Relaxed structures: P4/mmm CoPt(001) on I4/mmm In(110)

8 cells of CoPt(001) on 5 of In(110), with [1-10] along [3-3-1]; the film is strained by −1.2% and −2.1% in the plane and +1.9% along its normal. The learned potential PET-MAD placed the film on the substrate, for up to three pairs of terminations. DFT then relaxed up to 6 Å on each side of the interface, with the rest of the substrate held and the rest of the film rigid, and the same atoms of each slab alone.

The interface (32 Co, 25 In and 32 Pt atoms), relaxed in r2SCAN+rVV10:
89
Lattice="3.2605 6.6448 0 -6.6761 3.3224 0 0 0 38.4" pbc="T T F"
In -6.675 3.321 6.916
In -3.352 3.321 6.916
In -0.03 3.321 6.916
In -3.383 6.644 6.916
In -0.061 6.643 6.916
In -1.676 1.656 9.252
In -5.029 4.978 9.252
In -1.707 4.978 9.252
In 1.616 4.978 9.252
In -1.738 8.301 9.252
In 0 0 11.586
In -3.354 3.322 11.586
In -0.031 3.322 11.586
In -3.385 6.645 11.586
In -0.062 6.645 11.586
In -1.803 1.796 13.911
In -1.583 4.918 13.947
In -1.838 8.211 13.873
In 1.719 5.134 13.962
In -5.052 4.998 14.063
In -0.591 0.827 16.381
In -4.363 2.832 16.392
In 0.698 3.763 16.373
In -3.053 5.74 16.386
In -0.2 6.63 16.381
Co -2.607 1.722 18.342
Co -1.05 4.871 18.343
Co 1.551 5.74 18.338
Co -1.956 7.491 18.34
Co -0.145 2.442 18.438
Co -5.955 3.311 18.447
Co -3.51 4.152 18.447
Co -4.381 6.602 18.444
Pt -0.2 6.619 20.142
Pt -0.984 0.8 20.236
Pt -4.31 2.457 20.243
Pt -1.829 3.295 20.246
Pt 0.652 4.135 20.243
Pt -2.676 5.791 20.242
Pt -3.537 8.28 20.24
Pt -5.168 4.957 20.307
Co -2.65 1.621 22.116
Co -0.172 2.47 22.13
Co -5.99 3.283 22.135
Co -3.488 4.121 22.13
Co -1.008 4.971 22.116
Co 1.452 5.798 22.11
Co -4.345 6.632 22.136
Co -1.85 7.44 22.111
Pt -0.976 0.804 23.992
Pt -4.314 2.465 23.992
Pt -1.829 3.296 23.992
Pt 0.655 4.127 23.992
Pt -5.168 4.957 23.992
Pt -2.684 5.788 23.992
Pt -0.199 6.618 23.992
Pt -3.537 8.28 23.992
Co -2.645 1.635 25.883
Co -0.161 2.465 25.883
Co -5.983 3.296 25.883
Co -3.499 4.127 25.883
Co -1.014 4.957 25.883
Co 1.47 5.788 25.883
Co -4.353 6.618 25.883
Co -1.868 7.449 25.883
Pt -0.976 0.804 27.773
Pt -4.314 2.465 27.773
Pt -1.829 3.296 27.773
Pt 0.655 4.127 27.773
Pt -5.168 4.957 27.773
Pt -2.684 5.788 27.773
Pt -0.199 6.618 27.773
Pt -3.537 8.28 27.773
Co -2.645 1.635 29.663
Co -0.161 2.465 29.663
Co -5.983 3.296 29.663
Co -3.499 4.127 29.663
Co -1.014 4.957 29.663
Co 1.47 5.788 29.663
Co -4.353 6.618 29.663
Co -1.868 7.449 29.663
Pt -0.976 0.804 31.553
Pt -4.314 2.465 31.553
Pt -1.829 3.296 31.553
Pt 0.655 4.127 31.553
Pt -5.168 4.957 31.553
Pt -2.684 5.788 31.553
Pt -0.199 6.618 31.553
Pt -3.537 8.28 31.553

The strained slab of P4/mmm CoPt(001) alone (32 Co and 32 Pt atoms), relaxed in r2SCAN+rVV10:
64
Lattice="3.2605 6.6448 0 -6.6761 3.3224 0 0 0 26.88" pbc="T T F"
Co -2.624 1.584 6.867
Co -0.177 2.51 6.875
Co -6.003 3.352 6.866
Co -3.482 4.087 6.875
Co -1.035 5.013 6.866
Co 1.487 5.748 6.875
Co -4.332 6.567 6.867
Co -1.885 7.494 6.875
Pt -0.976 0.807 8.728
Pt -4.314 2.468 8.737
Pt -1.829 3.299 8.738
Pt 0.655 4.129 8.736
Pt -5.168 4.96 8.725
Pt -2.683 5.79 8.728
Pt -0.199 6.621 8.725
Pt -3.537 8.282 8.738
Co -2.646 1.639 10.602
Co -0.158 2.463 10.601
Co -5.981 3.296 10.602
Co -3.501 4.134 10.601
Co -1.013 4.957 10.602
Co 1.468 5.795 10.601
Co -4.354 6.623 10.602
Co -1.866 7.446 10.601
Pt -0.976 0.807 12.495
Pt -4.314 2.468 12.495
Pt -1.829 3.299 12.495
Pt 0.655 4.129 12.495
Pt -5.168 4.96 12.495
Pt -2.683 5.79 12.495
Pt -0.199 6.621 12.495
Pt -3.537 8.282 12.495
Co -2.644 1.637 14.385
Co -0.16 2.468 14.385
Co -5.983 3.298 14.385
Co -3.498 4.129 14.385
Co -1.014 4.96 14.385
Co 1.47 5.79 14.385
Co -4.352 6.621 14.385
Co -1.868 7.451 14.385
Pt -0.976 0.807 16.275
Pt -4.314 2.468 16.275
Pt -1.829 3.299 16.275
Pt 0.655 4.129 16.275
Pt -5.168 4.96 16.275
Pt -2.683 5.79 16.275
Pt -0.199 6.621 16.275
Pt -3.537 8.282 16.275
Co -2.644 1.637 18.165
Co -0.16 2.468 18.165
Co -5.983 3.298 18.165
Co -3.498 4.129 18.165
Co -1.014 4.96 18.165
Co 1.47 5.79 18.165
Co -4.352 6.621 18.165
Co -1.868 7.451 18.165
Pt -0.976 0.807 20.055
Pt -4.314 2.468 20.055
Pt -1.829 3.299 20.055
Pt 0.655 4.129 20.055
Pt -5.168 4.96 20.055
Pt -2.683 5.79 20.055
Pt -0.199 6.621 20.055
Pt -3.537 8.282 20.055

The interface (32 Co, 25 In and 32 Pt atoms), relaxed in r2SCAN+rVV10:
89
Lattice="3.2605 6.6448 0 -6.6761 3.3224 0 0 0 38.4" pbc="T T F"
In -6.675 3.321 6.811
In -3.352 3.321 6.811
In -0.03 3.321 6.811
In -3.383 6.644 6.811
In -0.061 6.643 6.811
In -1.676 1.656 9.147
In -5.029 4.978 9.147
In -1.707 4.978 9.147
In 1.616 4.978 9.147
In -1.738 8.301 9.147
In 0 0 11.482
In -3.354 3.322 11.482
In -0.031 3.322 11.482
In -3.385 6.645 11.482
In -0.062 6.645 11.482
In -1.752 4.901 13.8
In 1.557 5.08 13.777
In -1.569 1.569 13.905
In -4.877 5.07 13.88
In -1.755 8.32 13.994
In -0.216 3.407 16.229
In -3.072 2.503 16.341
In -6.012 3.863 16.333
In -1.158 6.236 16.363
In -4.042 7.584 16.353
Pt -1.05 1.712 18.359
Pt -1.915 4.222 18.358
Pt 0.587 5.072 18.361
Pt -5.224 5.881 18.354
Pt -4.391 3.4 18.508
Pt -2.747 6.705 18.531
Pt -0.264 7.553 18.526
Pt -3.613 9.198 18.515
Co -0.229 3.39 20.22
Co -2.679 2.577 20.276
Co -6.062 4.26 20.273
Co -3.573 5.049 20.273
Co -1.07 5.841 20.277
Co 1.405 6.71 20.272
Co -4.462 7.533 20.276
Co -1.939 8.382 20.302
Pt -1.043 1.733 22.155
Pt -4.381 3.393 22.157
Pt -1.896 4.22 22.158
Pt 0.584 5.049 22.158
Pt -5.239 5.883 22.158
Pt -2.754 6.711 22.154
Pt -0.266 7.542 22.152
Pt -3.609 9.207 22.155
Co -2.714 2.56 24.026
Co -0.229 3.391 24.026
Co -6.052 4.221 24.026
Co -3.567 5.052 24.026
Co -1.083 5.883 24.026
Co 1.401 6.713 24.026
Co -4.421 7.544 24.026
Co -1.937 8.374 24.026
Pt -1.044 1.729 25.916
Pt -4.383 3.391 25.916
Pt -1.898 4.221 25.916
Pt 0.586 5.052 25.916
Pt -5.237 5.882 25.916
Pt -2.752 6.713 25.916
Pt -0.268 7.544 25.916
Pt -3.606 9.205 25.916
Co -2.714 2.56 27.806
Co -0.229 3.391 27.806
Co -6.052 4.221 27.806
Co -3.567 5.052 27.806
Co -1.083 5.883 27.806
Co 1.401 6.713 27.806
Co -4.421 7.544 27.806
Co -1.937 8.374 27.806
Pt -1.044 1.729 29.696
Pt -4.383 3.391 29.696
Pt -1.898 4.221 29.696
Pt 0.586 5.052 29.696
Pt -5.237 5.882 29.696
Pt -2.752 6.713 29.696
Pt -0.268 7.544 29.696
Pt -3.606 9.205 29.696
Co -2.714 2.56 31.586
Co -0.229 3.391 31.586
Co -6.052 4.221 31.586
Co -3.567 5.052 31.586
Co -1.083 5.883 31.586
Co 1.401 6.713 31.586
Co -4.421 7.544 31.586
Co -1.937 8.374 31.586

The strained slab of P4/mmm CoPt(001) alone (32 Co and 32 Pt atoms), relaxed in r2SCAN+rVV10:
64
Lattice="3.2605 6.6448 0 -6.6761 3.3224 0 0 0 26.88" pbc="T T F"
Pt -1.04 1.728 6.918
Pt -4.378 3.389 6.919
Pt -1.894 4.22 6.918
Pt 0.59 5.05 6.919
Pt -5.232 5.881 6.918
Pt -2.748 6.711 6.918
Pt -0.264 7.542 6.918
Pt -3.602 9.203 6.918
Co -2.709 2.558 8.712
Co -0.225 3.389 8.712
Co -6.048 4.22 8.712
Co -3.563 5.05 8.712
Co -1.079 5.881 8.712
Co 1.405 6.711 8.712
Co -4.417 7.541 8.712
Co -1.933 8.373 8.712
Pt -1.04 1.728 10.621
Pt -4.378 3.389 10.621
Pt -1.894 4.22 10.621
Pt 0.59 5.05 10.621
Pt -5.232 5.881 10.621
Pt -2.748 6.711 10.621
Pt -0.264 7.542 10.621
Pt -3.602 9.203 10.621
Co -2.709 2.558 12.495
Co -0.225 3.389 12.495
Co -6.048 4.22 12.495
Co -3.563 5.05 12.495
Co -1.079 5.881 12.495
Co 1.405 6.711 12.495
Co -4.417 7.542 12.495
Co -1.933 8.373 12.495
Pt -1.04 1.728 14.385
Pt -4.378 3.389 14.385
Pt -1.894 4.22 14.385
Pt 0.59 5.05 14.385
Pt -5.232 5.881 14.385
Pt -2.748 6.711 14.385
Pt -0.264 7.542 14.385
Pt -3.602 9.203 14.385
Co -2.709 2.558 16.275
Co -0.225 3.389 16.275
Co -6.048 4.22 16.275
Co -3.563 5.05 16.275
Co -1.079 5.881 16.275
Co 1.405 6.711 16.275
Co -4.417 7.542 16.275
Co -1.933 8.373 16.275
Pt -1.04 1.728 18.165
Pt -4.378 3.389 18.165
Pt -1.894 4.22 18.165
Pt 0.59 5.05 18.165
Pt -5.232 5.881 18.165
Pt -2.748 6.711 18.165
Pt -0.264 7.542 18.165
Pt -3.602 9.203 18.165
Co -2.709 2.558 20.055
Co -0.225 3.389 20.055
Co -6.048 4.22 20.055
Co -3.563 5.05 20.055
Co -1.079 5.881 20.055
Co 1.405 6.711 20.055
Co -4.417 7.542 20.055
Co -1.933 8.373 20.055
